Relaxed structures: In0.4375Ga0.5625As/In0.25Al0.75As0.875Sb0.125 on In0.375Ga0.625As(001)

Each layer is strained to the substrate's lattice, and an alloy is one quasirandom cell.

Bulk In0.25Al0.75As0.875Sb0.125, strained in its (001) plane (12 Al, 14 As, 4 In and 2 Sb atoms), relaxed in r2SCAN+rVV10:
32
Lattice="8.2222 0 0 0 8.2222 0 0 0 11.6782" pbc="T T T"
In 0.018 0.027 0.683
Al 4.094 0.017 0.709
Al 4.109 4.093 0.724
Al 8.217 4.084 0.709
As 6.069 0.115 2.138
As 6.163 3.989 2.052
As 2.054 4.09 2.134
As 2.152 0.018 2.221
Al 2.024 6.149 3.529
In 6.191 6.132 3.515
Al 2.096 2.072 3.618
Al 6.127 2.088 3.597
As 8.208 2.079 4.904
As 0.086 6.145 4.987
As 4.131 2.095 5.099
Sb 4.036 6.147 5.202
In 8.149 0.022 6.505
Al 4.206 0.131 6.6
In 0.014 4.088 6.591
Al 4.113 3.997 6.681
As 2.147 4.082 8.139
As 6.087 4.093 8.126
Sb 2.119 0.017 8.157
As 6.1 0.017 8.152
Al 6.135 2.073 9.54
Al 6.12 6.147 9.522
Al 2.074 2.162 9.622
Al 2.093 6.05 9.605
As 8.206 2.173 10.876
As 8.2 6.053 10.898
As 4.112 2.069 10.994
As 4.127 6.152 11.022

A superlattice of the two layers (18 Al, 45 As, 14 Ga, 16 In and 3 Sb atoms), relaxed in r2SCAN:
96
Lattice="8.2222 0 0 0 8.2222 0 0 0 35.1199" pbc="T T T"
In 0.001 0.015 0.7
In 8.219 4.093 0.691
Ga 4.109 0.097 0.806
Ga 4.111 4.008 0.791
As 2.134 4.146 2.204
As 6.084 4.079 2.236
As 2.122 8.182 2.235
As 6.099 0.031 2.263
Ga 2.105 6.147 3.617
Ga 6.12 6.151 3.607
Ga 6.134 2.072 3.679
In 2.071 2.069 3.763
As 8.217 6.082 4.946
As 8.088 2.146 5.141
As 4.119 6.165 5.069
As 4.234 2.052 5.221
Ga 4.147 4.152 6.519
Ga 8.174 4.169 6.514
Ga 4.158 8.177 6.525
In 8.184 8.169 6.539
As 2.063 4.12 7.838
As 2.172 8.221 7.93
As 6.146 4.228 7.966
As 6.056 8.117 8.056
In 2.128 2.083 9.49
In 6.112 2.082 9.497
In 2.119 6.145 9.49
Ga 6.11 6.151 9.493
As 8.117 6.164 10.86
As 0.009 2.057 10.991
As 4.226 6.152 11.071
As 4.121 2.066 11.202
Ga 4.158 4.156 12.524
In 8.177 4.157 12.512
Ga 4.16 8.175 12.526
In 8.179 8.175 12.506
As 2.159 4.246 13.916
As 2.15 8.084 13.93
As 6.061 4.121 14.064
As 6.077 8.212 14.08
In 2.111 2.062 15.33
Ga 6.098 2.067 15.445
Ga 2.11 6.155 15.443
Ga 6.116 6.156 15.475
As 8.16 2.15 16.765
As 0.012 6.081 16.791
As 4.156 2.047 16.946
As 4.102 6.171 16.934
Al 0.013 4.085 18.25
In 0.008 0.03 18.277
Al 4.104 0.007 18.324
Al 4.095 4.101 18.297
As 6.172 4 19.603
As 6.074 0.105 19.749
As 2.049 4.085 19.71
As 2.146 0.024 19.812
Al 2.019 6.148 21.109
In 6.193 6.116 21.113
Al 2.094 2.076 21.207
Al 6.13 2.102 21.169
As 8.206 2.085 22.49
As 0.091 6.141 22.578
As 4.134 2.102 22.682
Sb 4.029 6.145 22.787
In 8.152 0.024 24.091
Al 4.206 0.133 24.182
In 0.017 4.088 24.184
Al 4.112 3.998 24.27
Sb 2.122 0.018 25.749
As 6.099 0.017 25.737
As 2.15 4.083 25.731
As 6.087 4.094 25.715
Al 6.134 2.074 27.127
Al 6.12 6.146 27.112
Al 2.074 2.165 27.214
Al 2.093 6.048 27.2
As 8.204 2.177 28.465
As 8.197 6.049 28.494
As 4.114 2.072 28.584
As 4.129 6.147 28.615
In 0.023 0.03 29.949
Al 4.093 0.018 29.971
Al 4.117 4.09 30.004
Al 8.208 4.079 29.989
As 6.067 0.127 31.393
As 6.161 3.982 31.358
As 2.055 4.087 31.402
As 2.156 0.017 31.484
Al 2.027 6.148 32.791
In 6.2 6.16 32.782
Al 2.096 2.069 32.886
Al 6.115 2.061 32.899
As 8.219 2.05 34.18
As 0.096 6.169 34.248
As 4.102 2.059 34.397
Sb 4.043 6.159 34.462
